Relaxed structures: BaBi2S4

In BaBi2S4, every S atom was replaced by O, Se or Te. Each began in the structure of BaBi2S4, and the atoms and the lattice relaxed within its symmetry.

BaBi2S4 (R-3m), relaxed in vdW-DF3-opt1 (Quantum ESPRESSO):
{"group": "R-3m", "cell": {"a": 4.149, "c": 38.395}, "sites": [["Ba", "3a", 0, 0, 0], ["Bi", "6c", 0, 0, 0.4316], ["S", "6c", 0, 0, 0.1341], ["S", "6c", 0, 0, 0.283]]}

BaBi2S4 (R-3m), relaxed in LDA (SIESTA):
{"group": "R-3m", "cell": {"a": 4.137, "c": 37.355}, "sites": [["Ba", "3a", 0, 0, 0], ["Bi", "6c", 0, 0, 0.4332], ["S", "6c", 0, 0, 0.1371], ["S", "6c", 0, 0, 0.2822]]}

BaBi2O4 (R-3m), unstable to distortion according to a learned potential, relaxed in r2SCAN+rVV10 (our DFT code):
{"group": "R-3m", "cell": {"a": 3.708, "c": 31.086}, "sites": [["Ba", "3a", 0, 0, 0], ["Bi", "6c", 0, 0, 0.4356], ["O", "6c", 0, 0, 0.1276], ["O", "6c", 0, 0, 0.2824]]}

BaBi2O4 (R-3m), unstable to distortion according to a learned potential, relaxed in rVV10 (our DFT code):
{"group": "R-3m", "cell": {"a": 3.768, "c": 31.427}, "sites": [["Ba", "3a", 0, 0, 0], ["Bi", "6c", 0, 0, 0.4357], ["O", "6c", 0, 0, 0.1278], ["O", "6c", 0, 0, 0.283]]}

BaBi2O4 (R-3m), unstable to distortion according to a learned potential, relaxed in vdW-DF3-opt1 (Quantum ESPRESSO):
{"group": "R-3m", "cell": {"a": 3.715, "c": 31.103}, "sites": [["Ba", "3a", 0, 0, 0], ["Bi", "6c", 0, 0, 0.435], ["O", "6c", 0, 0, 0.1276], ["O", "6c", 0, 0, 0.2831]]}

BaBi2Se4 (R-3m), relaxed in rVV10 (our DFT code):
{"group": "R-3m", "cell": {"a": 4.369, "c": 40.409}, "sites": [["Ba", "3a", 0, 0, 0], ["Bi", "6c", 0, 0, 0.4316], ["Se", "6c", 0, 0, 0.1355], ["Se", "6c", 0, 0, 0.283]]}

BaBi2Se4 (R-3m), relaxed in vdW-DF3-opt1 (Quantum ESPRESSO):
{"group": "R-3m", "cell": {"a": 4.278, "c": 39.927}, "sites": [["Ba", "3a", 0, 0, 0], ["Bi", "6c", 0, 0, 0.4312], ["Se", "6c", 0, 0, 0.1351], ["Se", "6c", 0, 0, 0.2829]]}

BaBi2Te4 (R-3m), relaxed in rVV10 (our DFT code):
{"group": "R-3m", "cell": {"a": 4.624, "c": 43.422}, "sites": [["Ba", "3a", 0, 0, 0], ["Bi", "6c", 0, 0, 0.4308], ["Te", "6c", 0, 0, 0.1357], ["Te", "6c", 0, 0, 0.2827]]}

BaBi2Te4 (R-3m), relaxed in vdW-DF3-opt1 (Quantum ESPRESSO):
{"group": "R-3m", "cell": {"a": 4.531, "c": 42.847}, "sites": [["Ba", "3a", 0, 0, 0], ["Bi", "6c", 0, 0, 0.4307], ["Te", "6c", 0, 0, 0.1357], ["Te", "6c", 0, 0, 0.2824]]}

BaBi2Te4 (R-3m), relaxed in LDA (SIESTA):
{"group": "R-3m", "cell": {"a": 4.501, "c": 42.189}, "sites": [["Ba", "3a", 0, 0, 0], ["Bi", "6c", 0, 0, 0.4313], ["Te", "6c", 0, 0, 0.1372], ["Te", "6c", 0, 0, 0.2822]]}

BaBi2Se4 (R-3m), held on the lattice of BaBi2S4, relaxed in r2SCAN+rVV10 (our DFT code):
{"group": "R-3m", "cell": {"a": 4.154, "c": 39.036}, "sites": [["Ba", "3a", 0, 0, 0], ["Bi", "6c", 0, 0, 0.4327], ["Se", "6c", 0, 0, 0.1377], ["Se", "6c", 0, 0, 0.2819]]}

BaBi2Se4 (R-3m), held on the lattice of BaBi2S4, relaxed in rVV10 (our DFT code):
{"group": "R-3m", "cell": {"a": 4.221, "c": 38.745}, "sites": [["Ba", "3a", 0, 0, 0], ["Bi", "6c", 0, 0, 0.4332], ["Se", "6c", 0, 0, 0.139], ["Se", "6c", 0, 0, 0.2821]]}

BaBi2Se4 (R-3m), held on the lattice of BaBi2S4, relaxed in vdW-DF3-opt1 (Quantum ESPRESSO):
{"group": "R-3m", "cell": {"a": 4.149, "c": 38.396}, "sites": [["Ba", "3a", 0, 0, 0], ["Bi", "6c", 0, 0, 0.4332], ["Se", "6c", 0, 0, 0.139], ["Se", "6c", 0, 0, 0.2819]]}
